Relaxed structures from a DFT study of a free-standing (100) film of 4 cation layers cut from α-PbO2-type (Pbcn) SnO2; indexed on a 4.7 × 5.7 × 5.2 Å cell, bare

They can include metastable forms, forms that only their symmetry keeps from distorting, and reference structures, such as a clean host or a free molecule. Many lattices were held, and may come from another functional. Learned potentials proposed many of the starting structures, and made any amorphous part.

A film (16 O and 8 Sn atoms), relaxed in r2SCAN+rVV10:
24
Lattice="5.2296 0 0 0 5.7302 0 0 0 23.2" pbc="T T F"
O 0.365 0.598 6.99
O 2.98 5.155 6.99
Sn 3.98 0.767 8.084
Sn 1.366 4.987 8.084
O 2.251 0.716 9.22
O 4.866 5.038 9.221
O 4.774 2.241 9.287
O 2.16 3.512 9.288
Sn 1.259 1.979 10.425
Sn 3.873 3.775 10.426
O 2.978 2.263 11.531
O 0.363 3.49 11.531
O 0.364 0.625 11.669
O 2.978 5.129 11.669
Sn 3.873 0.91 12.775
Sn 1.259 4.844 12.775
O 2.16 0.647 13.913
O 4.775 5.107 13.912
O 4.866 2.173 13.98
O 2.252 3.58 13.979
Sn 1.366 2.122 15.116
Sn 3.981 3.632 15.116
O 2.98 2.291 16.21
O 0.365 3.464 16.21
